Relaxed crystal structures

SrBi2Te4 (Pnma), relaxed in r2SCAN:
{"group": "Pnma", "cell": {"a": 13.94, "b": 4.476, "c": 16.308}, "sites": [["Sr", "4c", 0.7646, 0.25, 0.6727], ["Bi", "4c", 0.4179, 0.25, 0.0949], ["Bi", "4c", 0.4423, 0.25, 0.6096], ["Te", "4c", 0.1992, 0.25, 0.1696], ["Te", "4c", 0.1265, 0.25, 0.4556], ["Te", "4c", 0.5479, 0.25, 0.782], ["Te", "4c", 0.3997, 0.25, 0.4239]]}
